Relaxed point defects in Y2Si2O7 (P-1)

Each is one defect in a periodic cell, named by the atoms that it adds and removes. Nearby atoms may have rearranged, and its site needn't be the most stable one. Unless it was free, the lattice is the bulk crystal's, which may come from another functional.

Zr in place of one Y atom (O56Si16Y15Zr, atomic moments summing to 0.8 μB), loosely relaxed in r2SCAN:
88
Lattice="-6.3989 -6.6304 -0.0028 -6.8168 6.6374 0.0143 0.2058 0.9297 -11.9933" pbc="T T T"
O -4.916 1.46 -11.939
O -11.449 1.562 -11.89
O -6.35 -1.369 -11.024
O -6.555 5.301 -11.029
O -8.459 2.807 -10.855
O -8.183 -3.76 -10.817
Y -10.824 -0.315 -10.708
Y -4.194 -0.339 -10.708
Zr -6.001 -3.584 -10.629
Si -7.408 -0.167 -10.604
Si -0.825 -0.159 -10.631
Y -6.165 2.999 -10.611
O -4.012 -2.64 -10.518
O -4.169 4.045 -10.507
Si -9.739 2.967 -9.891
Si -3.098 3.01 -9.88
O -6.263 -5.733 -9.848
O -8.69 -0.659 -9.772
O -2.067 -0.683 -9.755
O -6.449 0.848 -9.767
O -3.887 1.64 -9.487
O -10.505 1.604 -9.424
O -5.86 -3.213 -8.318
O -9.024 -3.097 -8.313
O -11.142 -0.809 -8.268
O -4.515 -0.803 -8.264
O -6.058 3.407 -8.264
O -9.237 3.519 -8.331
Y -12.334 1.23 -7.76
Y -5.725 1.203 -7.695
Y -8.901 -0.819 -7.604
Y -2.266 -0.849 -7.598
Si -5.457 -1.896 -7.475
O -8.001 1.238 -7.475
O -1.391 1.237 -7.498
Si -5.666 4.737 -7.441
Si -9.052 2.391 -7.134
Si -2.432 2.391 -7.128
O -6.702 -0.979 -6.946
O -6.907 5.659 -6.919
O -10.409 1.658 -6.635
O -3.791 1.665 -6.63
O -4.539 -2.35 -6.163
O -4.74 4.296 -6.133
O -8.273 -3.352 -5.863
O -8.493 3.29 -5.871
O -9.237 -0.721 -5.356
O -2.621 -0.731 -5.366
O -6.111 -4.728 -5.066
O -6.319 1.913 -5.091
Si -10.594 -1.456 -4.859
Si -3.987 -1.464 -4.89
Si -7.351 -3.798 -4.557
Si -7.563 2.837 -4.569
O -11.635 -0.308 -4.477
O -5.024 -0.302 -4.533
Y -10.749 1.76 -4.395
Y -4.133 1.762 -4.387
Y -7.3 -0.271 -4.302
Y -0.693 -0.267 -4.281
O -8.494 1.743 -3.763
O -3.803 -2.589 -3.691
O -6.949 -2.475 -3.735
O -1.888 1.743 -3.746
O -4.005 4.042 -3.661
O -7.154 4.154 -3.736
O -2.433 -0.729 -2.567
O -9.051 -0.718 -2.536
O -6.552 0.092 -2.237
O -10.923 1.571 -2.224
O -4.296 1.561 -2.213
O -6.781 6.738 -2.151
Si -9.882 -2.054 -2.105
Si -3.274 -2.06 -2.133
O -8.829 -3.12 -1.5
O -9.036 3.503 -1.529
Y -6.841 -2.054 -1.391
Si -5.587 1.088 -1.384
Y -7.064 4.558 -1.383
Si -12.187 1.122 -1.341
Y -2.135 1.246 -1.307
Y -8.79 1.253 -1.3
O -4.539 -1.856 -1.158
O -11.152 -1.828 -1.137
O -6.433 -4.311 -0.962
O -6.648 2.292 -0.979
O -1.634 -0.603 -0.052
O -8.106 -0.545 -0.046

Zr in place of one Y atom (O56Si16Y15Zr, charge +1), relaxed in HSE06:
88
Lattice="-6.3989 -6.6304 -0.0028 -6.8168 6.6374 0.0143 0.2058 0.9297 -11.9933" pbc="T T T"
O -4.913 1.441 -11.943
O -6.338 -1.348 -11.017
O -6.556 5.278 -11.01
O -1.868 2.783 -10.857
O -8.479 2.776 -10.844
Y -10.818 -0.337 -10.707
Y -4.215 -0.328 -10.666
Y -5.96 -3.611 -10.635
Si -7.412 -0.161 -10.607
Si -0.803 -0.161 -10.627
Y -6.163 3 -10.589
O -3.978 -2.594 -10.489
O -4.188 4.05 -10.458
Si -9.748 2.973 -9.874
Si -3.127 2.981 -9.873
O -6.223 -5.767 -9.824
O -8.695 -0.659 -9.781
O -2.07 -0.631 -9.763
O -6.479 0.86 -9.754
O -3.972 1.654 -9.453
O -10.564 1.632 -9.422
O -5.833 -3.214 -8.289
O -8.986 -3.148 -8.316
O -4.487 -0.79 -8.278
O -9.24 3.497 -8.322
O -11.084 -0.798 -8.193
O -6.056 3.434 -8.235
Y -12.286 1.213 -7.755
Y -5.703 1.216 -7.717
Y -8.811 -0.884 -7.624
Y -2.221 -0.879 -7.598
Si -5.423 -1.882 -7.483
O -1.354 1.204 -7.462
O -8.032 1.212 -7.445
Si -5.644 4.749 -7.404
Si -9.022 2.408 -7.099
Si -2.393 2.363 -7.107
O -6.652 -0.948 -6.96
O -6.861 5.712 -6.893
O -3.778 1.695 -6.598
O -10.394 1.773 -6.458
O -4.503 -2.311 -6.184
O -4.779 4.295 -6.066
O -8.353 3.381 -5.961
O -8.171 -3.38 -5.873
O -9.173 -0.792 -5.393
O -2.601 -0.735 -5.367
O -6.361 1.873 -4.974
O -5.988 -4.64 -4.894
Si -3.968 -1.463 -4.894
Si -10.539 -1.449 -4.854
Si -7.6 2.859 -4.592
Si -7.335 -3.776 -4.506
O -5.008 -0.321 -4.498
O -11.521 -0.202 -4.513
Zr -10.796 1.737 -4.356
Y -4.164 1.756 -4.368
Y -7.291 -0.264 -4.295
Y -0.71 -0.307 -4.269
O -8.693 1.792 -3.935
O -1.87 1.726 -3.761
O -3.788 -2.656 -3.741
O -6.99 -2.438 -3.697
O -7.192 4.145 -3.718
O -4.016 4.065 -3.647
O -2.473 -0.752 -2.571
O -9.153 -0.661 -2.517
O -11.003 1.613 -2.352
Si -3.289 -2.1 -2.153
O -6.607 0.102 -2.23
O -4.339 1.567 -2.205
O -6.732 6.651 -2.219
Si -9.904 -2.044 -2.086
O -8.825 -3.106 -1.521
O -9.055 3.467 -1.54
Y -6.838 -2.066 -1.377
Si -12.216 1.078 -1.403
Si -5.624 1.078 -1.37
Y -7.064 4.519 -1.364
Y -2.222 1.251 -1.279
O -4.568 -1.908 -1.206
Y -8.835 1.233 -1.206
O -4.773 4.733 -1.105
O -6.477 -4.392 -0.989
O -6.694 2.261 -0.936
O -1.506 -0.565 -0.074
O -8.119 -0.563 -0.049
O -11.561 0.606 -0.01

Zr in place of one Y atom (O56Si16Y15Zr, atomic moments summing to 0.8 μB), loosely relaxed in HSE06:
88
Lattice="-6.3989 -6.6304 -0.0028 -6.8168 6.6374 0.0143 0.2058 0.9297 -11.9933" pbc="T T T"
O -11.417 1.516 -11.965
O -4.904 1.457 -11.942
O -6.342 -1.344 -11.024
O -6.554 5.281 -11.006
O -1.865 2.796 -10.85
O -8.472 2.79 -10.835
Y -10.835 -0.323 -10.681
Y -4.22 -0.334 -10.676
Y -5.96 -3.628 -10.617
Si -7.416 -0.154 -10.623
Si -0.8 -0.16 -10.612
Y -6.173 2.998 -10.605
O -3.983 -2.598 -10.471
O -4.195 4.051 -10.471
Si -9.74 2.972 -9.864
Si -3.136 2.983 -9.883
O -6.227 -5.78 -9.784
O -8.698 -0.65 -9.794
O -2.077 -0.643 -9.77
O -6.484 0.861 -9.757
O -3.97 1.647 -9.469
O -10.559 1.632 -9.424
O -5.839 -3.221 -8.259
O -9.014 -3.14 -8.324
O -4.504 -0.797 -8.275
O -9.232 3.495 -8.306
O -11.094 -0.806 -8.193
O -6.055 3.42 -8.249
Y -12.323 1.204 -7.682
Y -5.732 1.21 -7.707
Y -8.833 -0.879 -7.62
Y -2.245 -0.886 -7.599
Si -5.425 -1.887 -7.46
O -1.403 1.2 -7.506
O -8.04 1.21 -7.436
Si -5.65 4.733 -7.409
Si -9.045 2.397 -7.08
Si -2.438 2.352 -7.132
O -6.664 -0.959 -6.948
O -6.888 5.682 -6.926
O -3.815 1.672 -6.623
O -10.423 1.752 -6.504
O -4.488 -2.299 -6.161
O -4.787 4.271 -6.077
O -8.256 -3.399 -5.88
O -8.405 3.341 -5.903
O -9.169 -0.844 -5.406
O -2.59 -0.699 -5.368
O -6.122 -4.77 -5.073
O -6.343 1.891 -5.016
Si -10.561 -1.443 -4.862
Si -3.949 -1.431 -4.877
Si -7.356 -3.816 -4.558
O -11.576 -0.25 -4.535
O -5.005 -0.294 -4.51
Si -7.589 2.843 -4.55
Zr -10.836 1.806 -4.358
Y -4.159 1.79 -4.384
Y -7.308 -0.259 -4.301
Y -0.669 -0.282 -4.286
O -8.563 1.753 -3.8
O -3.732 -2.569 -3.699
O -6.943 -2.49 -3.749
O -1.887 1.735 -3.737
O -7.171 4.152 -3.707
O -4.015 4.064 -3.649
O -9.067 -0.711 -2.529
O -2.438 -0.713 -2.519
O -10.965 1.612 -2.295
O -6.562 0.085 -2.235
O -4.321 1.573 -2.215
O -6.729 6.685 -2.212
Si -9.884 -2.053 -2.099
Si -3.262 -2.062 -2.126
O -8.815 -3.114 -1.514
O -9.032 3.505 -1.502
Y -6.834 -2.068 -1.396
Si -12.199 1.093 -1.386
Si -5.601 1.081 -1.379
Y -7.051 4.551 -1.367
Y -8.793 1.252 -1.315
Y -2.187 1.256 -1.3
O -4.546 -1.885 -1.173
O -11.148 -1.873 -1.118
O -6.457 -4.37 -0.974
O -6.672 2.269 -0.964
O -8.099 -0.536 -0.064
O -1.485 -0.541 -0.053

Zr in place of one Y atom (O56Si16Y15Zr, charge -1), loosely relaxed in HSE06:
88
Lattice="-6.3989 -6.6304 -0.0028 -6.8168 6.6374 0.0143 0.2058 0.9297 -11.9933" pbc="T T T"
O -4.903 1.468 -11.943
O -6.352 -1.333 -11.019
O -6.567 5.273 -11.036
O -1.842 2.81 -10.783
Y -10.855 -0.293 -10.691
Y -4.255 -0.301 -10.666
Si -0.805 -0.156 -10.656
O -8.44 2.836 -10.743
Y -5.951 -3.618 -10.625
Si -7.413 -0.129 -10.621
Y -6.162 2.995 -10.599
O -3.982 -2.563 -10.444
O -4.186 4.075 -10.436
O -6.199 -5.795 -9.846
O -8.714 -0.603 -9.805
O -2.097 -0.624 -9.829
Si -9.738 3.011 -9.82
Si -3.124 3.011 -9.833
O -6.459 0.848 -9.726
O -10.572 1.667 -9.422
O -3.975 1.674 -9.446
O -5.866 -3.187 -8.277
O -9.02 -3.076 -8.271
O -11.111 -0.781 -8.183
O -4.506 -0.786 -8.199
O -6.028 3.419 -8.238
O -9.278 3.541 -8.244
Y -2.259 -0.781 -7.657
Y -12.359 1.212 -7.687
O -1.426 1.254 -7.683
Y -8.857 -0.814 -7.626
Y -5.719 1.255 -7.644
Si -5.474 -1.876 -7.437
O -8.073 1.263 -7.43
Si -5.663 4.748 -7.408
Si -2.338 2.417 -7.08
Si -9.079 2.436 -7.018
O -6.941 5.652 -6.978
O -6.694 -0.91 -6.95
O -3.733 1.721 -6.596
O -10.473 1.812 -6.46
O -4.641 -2.35 -6.082
O -4.823 4.341 -6.046
O -8.066 -3.44 -5.823
O -8.409 3.325 -5.829
O -6.223 -5.168 -5.51
O -9.187 -0.808 -5.42
O -2.626 -0.768 -5.425
O -6.271 1.919 -5.101
Si -3.988 -1.442 -4.877
Si -10.555 -1.403 -4.829
Si -7.031 -3.858 -4.456
O -4.982 -0.257 -4.508
Si -7.529 2.806 -4.532
O -11.546 -0.214 -4.422
Y -4.054 1.814 -4.385
Zr -11.271 1.909 -4.411
Y -7.304 -0.264 -4.317
Y -0.711 -0.345 -4.328
O -3.783 -2.602 -3.709
O -7.131 -2.358 -3.694
O -8.435 1.72 -3.726
O -1.757 1.693 -3.731
O -7.117 4.127 -3.696
O -4.009 4.069 -3.644
O -2.466 -0.744 -2.576
O -9.132 -0.694 -2.488
O -10.99 1.63 -2.366
O -6.549 0.079 -2.237
O -4.305 1.563 -2.223
O -6.744 6.683 -2.221
Si -9.9 -2.061 -2.082
Si -3.287 -2.082 -2.136
O -8.838 -3.119 -1.48
O -9.047 3.504 -1.506
Y -6.856 -2.055 -1.429
Si -12.202 1.112 -1.424
Si -5.594 1.081 -1.388
Y -2.14 1.247 -1.371
Y -8.794 1.252 -1.401
Y -7.046 4.538 -1.39
O -4.559 -1.885 -1.175
O -4.772 4.731 -1.103
O -6.462 -4.367 -0.962
O -6.661 2.272 -0.973
O -8.071 -0.484 -0.059
O -1.478 -0.53 -0.097
O -11.58 0.614 -0.019

Zr in place of one Y atom (O56Si16Y15Zr, charge -2, atomic moments summing to 0.7 μB), loosely relaxed in HSE06:
88
Lattice="-6.3989 -6.6304 -0.0028 -6.8168 6.6374 0.0143 0.2058 0.9297 -11.9933" pbc="T T T"
O -4.89 1.478 -11.95
O -6.342 -1.329 -10.999
O -6.567 5.271 -11.043
O -8.223 -3.804 -10.789
Y -10.852 -0.284 -10.696
Y -4.228 -0.301 -10.678
O -8.419 2.85 -10.746
Y -5.928 -3.622 -10.621
Si -0.818 -0.172 -10.648
Si -7.406 -0.126 -10.609
Y -6.146 2.986 -10.609
O -4.172 4.075 -10.457
O -3.961 -2.56 -10.448
O -6.2 -5.796 -9.88
O -2.083 -0.661 -9.794
O -8.703 -0.602 -9.79
Si -9.718 3.012 -9.824
Si -3.111 3.015 -9.842
O -6.454 0.861 -9.728
O -10.553 1.664 -9.463
O -3.96 1.675 -9.474
O -5.847 -3.187 -8.281
O -9.02 -3.076 -8.276
O -5.992 3.389 -8.264
O -11.099 -0.808 -8.241
O -4.513 -0.777 -8.225
O -9.272 3.518 -8.242
Y -12.37 1.188 -7.699
O -1.466 1.241 -7.734
Y -8.87 -0.811 -7.607
Y -2.261 -0.809 -7.616
Y -5.72 1.241 -7.636
Si -5.451 -1.879 -7.44
O -8.051 1.257 -7.425
Si -5.64 4.73 -7.448
Si -2.343 2.404 -7.089
O -6.941 5.604 -7.063
Si -9.097 2.402 -7.015
O -6.684 -0.937 -6.938
O -3.746 1.713 -6.614
O -10.474 1.714 -6.528
O -4.545 -2.325 -6.12
O -4.787 4.352 -6.084
O -8.107 -3.451 -5.815
O -8.458 3.293 -5.808
O -6.259 -5.232 -5.652
O -9.175 -0.798 -5.401
O -2.582 -0.727 -5.379
O -6.264 1.958 -5.117
Si -3.949 -1.423 -4.872
Si -10.55 -1.408 -4.834
O -4.977 -0.249 -4.546
Si -7.53 2.82 -4.523
Si -7.047 -3.828 -4.423
O -11.552 -0.258 -4.4
Y -4.027 1.817 -4.397
Zr -11.367 1.954 -4.421
Y -7.29 -0.248 -4.315
Y -0.619 -0.232 -4.288
O -3.812 -2.557 -3.679
O -7.195 -2.325 -3.65
O -8.373 1.713 -3.677
O -1.801 1.718 -3.71
O -7.134 4.15 -3.697
O -3.998 4.061 -3.648
O -9.152 -0.691 -2.459
O -2.509 -0.711 -2.529
O -10.98 1.656 -2.335
O -6.527 0.053 -2.231
O -4.319 1.58 -2.232
Si -9.918 -2.064 -2.078
Si -3.31 -2.061 -2.114
O -6.77 6.665 -2.127
O -8.86 -3.116 -1.455
O -9.065 3.517 -1.499
Y -6.876 -2.054 -1.411
Si -12.197 1.128 -1.422
Si -5.598 1.083 -1.394
Y -2.15 1.245 -1.354
Y -8.825 1.259 -1.408
Y -7.068 4.537 -1.395
O -4.572 -1.893 -1.132
O -4.796 4.72 -1.106
O -6.466 -4.358 -0.951
O -6.674 2.263 -0.978
O -1.562 -0.557 -0.066
O -8.069 -0.483 -0.047
O -11.565 0.631 -0.014

Zr in place of one Y atom (O56Si16Y15Zr, charge -3), loosely relaxed in HSE06:
88
Lattice="-6.3989 -6.6304 -0.0028 -6.8168 6.6374 0.0143 0.2058 0.9297 -11.9933" pbc="T T T"
O -1.537 0.318 -11.971
O -4.883 1.473 -11.96
O -6.568 5.283 -11.057
O -6.309 -1.303 -10.961
O -8.178 -3.761 -10.77
Y -10.845 -0.267 -10.722
Y -4.134 -0.302 -10.705
O -8.393 2.86 -10.747
Y -5.884 -3.608 -10.621
Si -0.836 -0.192 -10.615
Si -7.392 -0.117 -10.579
Y -6.116 2.983 -10.614
O -4.146 4.09 -10.462
O -3.924 -2.555 -10.447
O -6.197 -5.783 -9.916
O -8.682 -0.612 -9.755
Si -9.69 3.008 -9.824
Si -3.081 3.031 -9.843
O -2.043 -0.716 -9.703
O -6.482 0.912 -9.712
O -10.534 1.659 -9.487
O -3.915 1.675 -9.526
O -5.819 -3.196 -8.273
O -9.024 -3.083 -8.255
O -4.549 -0.751 -8.303
O -5.932 3.353 -8.276
O -11.09 -0.809 -8.248
O -9.252 3.49 -8.237
O -1.486 1.228 -7.752
Y -12.393 1.17 -7.697
Y -8.879 -0.831 -7.587
Y -5.745 1.224 -7.628
Si -5.42 -1.868 -7.467
Y -2.293 -0.837 -7.548
Si -5.635 4.715 -7.474
O -8.057 1.23 -7.389
O -6.978 5.532 -7.177
Si -2.371 2.368 -7.085
Si -9.102 2.387 -6.998
O -6.67 -0.974 -6.917
O -3.782 1.661 -6.653
O -10.487 1.703 -6.548
O -4.36 -2.215 -6.233
O -4.796 4.387 -6.085
O -8.206 -3.545 -5.75
O -8.467 3.28 -5.788
O -6.216 -5.455 -5.739
O -9.165 -0.825 -5.381
O -2.561 -0.627 -5.302
O -6.25 1.952 -5.146
Si -3.913 -1.4 -4.866
Si -10.548 -1.42 -4.804
O -4.992 -0.271 -4.542
Si -7.505 2.806 -4.517
Y -3.945 1.784 -4.411
Zr -11.444 1.928 -4.441
Si -7.017 -3.816 -4.343
O -11.518 -0.29 -4.282
Y -7.272 -0.272 -4.288
Y -0.56 -0.155 -4.191
O -3.811 -2.562 -3.7
O -8.322 1.681 -3.667
O -7.118 4.127 -3.678
O -7.226 -2.336 -3.559
O -1.837 1.747 -3.626
O -3.983 4.023 -3.646
O -2.529 -0.727 -2.496
O -9.172 -0.713 -2.423
O -4.337 1.568 -2.252
O -10.969 1.668 -2.338
O -6.538 0.03 -2.212
Si -9.933 -2.094 -2.069
Si -3.329 -2.083 -2.12
O -6.817 6.629 -1.975
Si -5.384 -5.484 -1.458
O -9.085 3.491 -1.507
O -8.891 -3.134 -1.403
Y -6.904 -2.057 -1.362
Si -5.604 1.072 -1.402
Y -8.859 1.245 -1.401
Y -7.101 4.495 -1.393
Y -2.163 1.23 -1.329
O -4.594 -1.924 -1.141
O -4.819 4.699 -1.108
O -6.679 2.247 -0.973
O -6.467 -4.347 -0.919
O -8.096 -0.5 -0.015
O -11.513 0.668 -0.038

Ru in place of one Y atom (O56RuSi16Y15, charge -1), loosely relaxed in r2SCAN:
88
Lattice="-6.3989 -6.6304 -0.0028 -6.8168 6.6374 0.0143 0.2058 0.9297 -11.9933" pbc="T T T"
O -4.893 1.445 -11.964
O -11.461 1.509 -11.943
O -6.342 -1.339 -11.029
O -6.561 5.284 -10.994
O -8.442 2.809 -10.803
O -1.845 2.809 -10.817
Y -10.852 -0.293 -10.673
Y -4.201 -0.328 -10.695
Y -5.951 -3.643 -10.613
Si -0.798 -0.154 -10.574
Si -7.422 -0.148 -10.638
Y -6.166 3.005 -10.623
O -3.966 -2.592 -10.471
O -4.185 4.08 -10.475
Si -3.131 3.011 -9.876
O -8.7 -0.652 -9.801
O -6.499 0.875 -9.771
Si -9.717 2.987 -9.845
O -6.209 -5.786 -9.749
O -2.074 -0.643 -9.73
O -3.988 1.681 -9.481
O -10.534 1.641 -9.41
O -4.543 -0.755 -8.36
O -5.85 -3.195 -8.258
O -9.025 -3.115 -8.304
O -9.233 3.521 -8.285
O -11.11 -0.793 -8.175
O -6.071 3.446 -8.247
Y -5.748 1.235 -7.72
Y -2.292 -0.886 -7.55
Y -8.859 -0.818 -7.625
Y -12.31 1.244 -7.58
Si -5.416 -1.847 -7.493
O -1.41 1.206 -7.518
O -8.043 1.246 -7.423
Si -5.664 4.747 -7.385
Si -2.438 2.358 -7.128
Si -9.066 2.425 -7.035
O -6.656 -0.943 -6.931
O -6.896 5.691 -6.865
O -3.818 1.646 -6.652
O -10.438 1.775 -6.497
O -4.367 -2.198 -6.269
O -4.791 4.262 -6.066
O -8.365 3.366 -5.892
O -8.277 -3.448 -5.835
O -9.117 -0.908 -5.422
O -2.552 -0.659 -5.31
O -6.067 -4.747 -5.138
O -6.329 1.881 -4.982
Si -10.523 -1.452 -4.859
Si -3.902 -1.462 -4.876
Si -7.297 -3.837 -4.553
O -4.978 -0.338 -4.494
O -11.493 -0.227 -4.543
Si -7.596 2.83 -4.528
Y -4.107 1.747 -4.4
Y -7.282 -0.268 -4.326
Y -0.566 -0.276 -4.315
Ru -10.808 1.791 -4.327
O -6.911 -2.496 -3.755
O -8.579 1.727 -3.791
O -3.706 -2.647 -3.744
O -1.809 1.706 -3.708
O -4.011 4.031 -3.652
O -7.157 4.14 -3.686
O -9.027 -0.774 -2.55
O -2.464 -0.761 -2.506
Si -3.285 -2.126 -2.151
O -6.566 0.09 -2.244
O -10.924 1.605 -2.231
O -4.308 1.561 -2.233
O -6.741 6.684 -2.199
Si -9.887 -2.086 -2.102
O -8.834 -3.154 -1.496
O -9.033 3.482 -1.487
Y -6.853 -2.079 -1.418
Si -12.188 1.103 -1.394
Si -5.595 1.083 -1.397
Y -8.813 1.231 -1.396
Y -7.074 4.562 -1.362
Y -2.163 1.215 -1.326
O -4.575 -1.934 -1.204
O -11.151 -1.864 -1.128
O -6.467 -4.368 -0.98
O -6.648 2.284 -0.976
O -8.121 -0.532 -0.075
O -1.513 -0.538 -0.012

Ru in place of one Y atom (O56RuSi16Y15, charge +1, atomic moments summing to 1.9 μB), loosely relaxed in r2SCAN:
88
Lattice="-6.3989 -6.6304 -0.0028 -6.8168 6.6374 0.0143 0.2058 0.9297 -11.9933" pbc="T T T"
O -1.802 0.477 -11.87
O -4.946 1.441 -11.9
O -6.539 5.519 -11.162
O -6.24 -1.325 -10.946
Y -10.705 -0.368 -10.812
Y -3.979 -0.265 -10.79
O -8.54 2.889 -10.848
Si -0.821 0.009 -10.674
O -8.052 -3.536 -10.638
Y -6.23 3.039 -10.616
Ru -6.144 -3.322 -10.487
O -4.22 -2.817 -10.482
Si -7.361 -0.142 -10.549
O -4.165 4.006 -10.505
O -6.227 -5.433 -10.072
Si -9.815 2.874 -9.868
O -8.622 -0.733 -9.755
Si -3.071 3.065 -9.789
O -1.87 -0.69 -9.671
O -6.498 0.953 -9.725
O -3.704 1.61 -9.514
O -10.414 1.451 -9.395
O -5.91 -3.16 -8.388
O -11.219 -0.808 -8.311
O -4.535 -0.77 -8.337
O -6.087 3.415 -8.268
O -9.36 3.525 -8.335
O -9.098 -3.039 -8.222
Y -12.339 1.221 -7.857
Y -2.31 -0.782 -7.578
Y -8.987 -0.709 -7.603
Y -5.78 1.226 -7.644
Si -5.481 -1.835 -7.527
O -8.039 1.29 -7.461
O -1.369 1.3 -7.549
Si -5.712 4.746 -7.437
Si -9.12 2.418 -7.131
Si -2.437 2.403 -7.097
O -6.737 -0.949 -6.991
O -6.936 5.682 -6.896
O -10.468 1.635 -6.662
O -3.78 1.611 -6.641
O -4.542 -2.309 -6.23
O -4.773 4.312 -6.137
O -8.568 3.289 -5.851
O -8.308 -3.401 -5.787
O -9.251 -0.731 -5.349
O -2.626 -0.699 -5.338
O -6.122 -4.763 -5.061
O -6.336 1.897 -5.137
Si -3.997 -1.462 -4.916
Si -10.595 -1.485 -4.844
O -5.052 -0.317 -4.559
Si -7.588 2.801 -4.592
Si -7.342 -3.833 -4.517
O -11.628 -0.353 -4.383
Y -10.76 1.737 -4.399
Y -4.135 1.723 -4.398
Y -7.321 -0.298 -4.267
Y -0.674 -0.293 -4.259
O -8.5 1.708 -3.768
O -7.138 4.114 -3.766
O -3.788 -2.58 -3.722
O -6.94 -2.511 -3.691
O -1.857 1.692 -3.687
O -3.953 3.978 -3.686
O -2.35 -0.793 -2.552
O -9.104 -0.739 -2.504
O -11.12 1.798 -2.288
Si -3.25 -2.105 -2.157
O -6.515 0.008 -2.226
O -4.305 1.511 -2.204
Si -9.847 -2.138 -2.12
O -6.776 6.727 -1.956
O -8.739 -3.166 -1.51
O -9.027 3.461 -1.524
Y -7.007 4.441 -1.473
Y -6.773 -2.068 -1.353
Si -5.605 1.041 -1.362
Y -2.14 1.197 -1.374
O -4.497 -1.871 -1.16
Si -12.089 1.09 -1.225
Y -8.972 1.204 -1.208
O -4.744 4.576 -1.171
O -6.685 2.229 -0.961
O -6.342 -4.457 -0.538
O -11.037 0.484 -0.168
O -8.057 -0.585 -0.012

Ru in place of one Y atom (O56RuSi16Y15, charge +3), loosely relaxed in r2SCAN:
88
Lattice="-6.3989 -6.6304 -0.0028 -6.8168 6.6374 0.0143 0.2058 0.9297 -11.9933" pbc="T T T"
O -8.023 0.3 -11.881
O -4.677 1.431 -11.886
O -2.081 0.226 -11.657
O -6.55 5.463 -11.351
Ru -4.057 -0.4 -11.214
O -5.987 -1.095 -11.053
O -7.998 -3.473 -10.881
Y -10.953 -0.115 -10.818
O -8.378 2.901 -10.823
Y -5.732 -3.525 -10.622
Si -0.87 -0.24 -10.616
O -4.081 4.236 -10.561
O -3.783 -2.271 -10.528
Si -7.239 -0.087 -10.54
Y -6.17 3.181 -10.542
O -6.28 -5.67 -10.079
Si -8.999 -2.617 -9.998
Si -9.618 3.192 -9.858
O -8.342 -1.045 -9.691
O -3.865 0.32 -9.74
O -6.518 1.05 -9.671
O -10.631 1.915 -9.608
O -8.28 5.521 -9.437
O -9.113 -3.021 -8.371
O -11.278 -0.724 -8.413
O -5.926 -3.149 -8.259
O -6.046 3.436 -8.225
O -9.321 3.544 -8.222
Y -5.697 -5.407 -7.796
O -4.638 -0.746 -7.836
O -1.531 1.292 -7.672
Y -2.378 -0.783 -7.582
O -8.174 1.195 -7.553
Y -5.939 1.18 -7.479
Si -5.722 4.825 -7.466
Y -9.077 -0.817 -7.385
Si -5.603 -1.926 -7.252
Si -2.524 2.453 -7.206
Si -9.221 2.325 -7.133
O -10.564 1.504 -6.753
O -6.929 5.711 -6.806
O -6.885 -1.035 -6.725
O -3.894 1.749 -6.729
O -4.613 4.518 -6.238
O -4.7 -2.496 -5.957
O -8.357 -3.369 -5.886
O -8.779 3.041 -5.716
O -2.643 -0.829 -5.349
O -6.191 -4.79 -5.183
O -9.269 -0.585 -5.204
O -6.382 1.891 -5.213
Si -4.028 -1.489 -4.835
Si -10.629 -1.381 -4.812
Si -7.39 -3.842 -4.608
Si -7.623 2.734 -4.556
O -5.018 -0.275 -4.523
Y -10.778 1.836 -4.508
O -11.682 -0.283 -4.367
Y -4.116 1.762 -4.426
Y -0.707 -0.282 -4.312
Y -7.276 -0.331 -4.223
O -1.911 1.699 -3.769
O -7.167 4.106 -3.843
O -6.965 -2.555 -3.736
O -4.029 4.055 -3.674
O -3.816 -2.567 -3.587
O -8.39 1.664 -3.588
O -2.381 -0.732 -2.49
O -8.917 -0.824 -2.44
O -10.957 1.6 -2.381
O -4.298 1.527 -2.239
Si -9.869 -2.103 -2.122
Si -3.133 -2.101 -2.139
O -6.397 -0.12 -2.116
O -6.826 6.665 -2.012
Y -6.859 4.353 -1.591
O -8.879 -3.223 -1.513
O -8.957 3.458 -1.49
Y -6.977 -2.142 -1.419
Si -12.165 1.137 -1.44
Si -5.512 0.983 -1.338
Y -2.186 1.211 -1.259
O -11.118 -1.82 -1.161
Y -8.89 1.205 -1.235
O -6.392 -4.31 -0.969
O -4.371 -1.904 -1.032
O -6.589 2.145 -0.904
O -11.386 0.764 -0.069
